Relaxed surfaces of YZn (Pm-3m)

Miller indices refer to the conventional cell with roughly a = 3.6 Å. A slab's termination, or an adsorbate's site, needn't be the most stable one. Unless it was free, the lattice is the bulk crystal's, which may come from another functional.

A (110) slab (4 Y and 4 Zn atoms), relaxed in RPBE:
8
Lattice="3.6226 0 0 0 5.1232 0 0 0 22.9848" pbc="T T F"
Y 0 0 7.714
Zn 1.811 2.562 7.733
Zn 1.811 0 10.192
Y 0 2.562 10.253
Y 0 0 12.732
Zn 1.811 2.562 12.792
Zn 1.811 0 15.252
Y 0 2.562 15.271

A (110) slab with O added as an adsorbate (1 O, 8 Y and 8 Zn atoms), relaxed in RPBE with the first 8 atoms held:
17
Lattice="3.6226 5.1232 0 -3.6226 5.1232 0 0 0 22.9848" pbc="T T F"
Y 0 0 6.464
Zn -1.811 2.562 6.483
Zn 1.811 2.562 6.483
Y 0 5.123 6.464
Zn -1.811 5.123 8.942
Zn 1.811 5.123 8.942
Y 0 2.562 9.003
Y 0 7.685 9.003
Zn -1.808 2.648 11.541
Y 0.018 5.131 11.509
Y 3.598 5.118 11.515
Zn 1.802 2.562 11.578
Zn -1.799 4.906 13.841
Zn 1.77 5.07 14.052
Y 0.072 2.476 14.223
Y -0.104 7.631 14.227
O 1.79 3.082 15.219
